Relaxed crystal structures

InTaO4 (Cmcm), relaxed in r2SCAN:
{"group": "Cmcm", "cell": {"a": 6.008, "b": 8.847, "c": 6.677}, "sites": [["In", "4a", 0, 0, 0], ["Ta", "4c", 0, 0.3566, 0.25], ["O", "8f", 0, 0.2365, 0.031], ["O", "8g", 0.2381, 0.9774, 0.25]]}
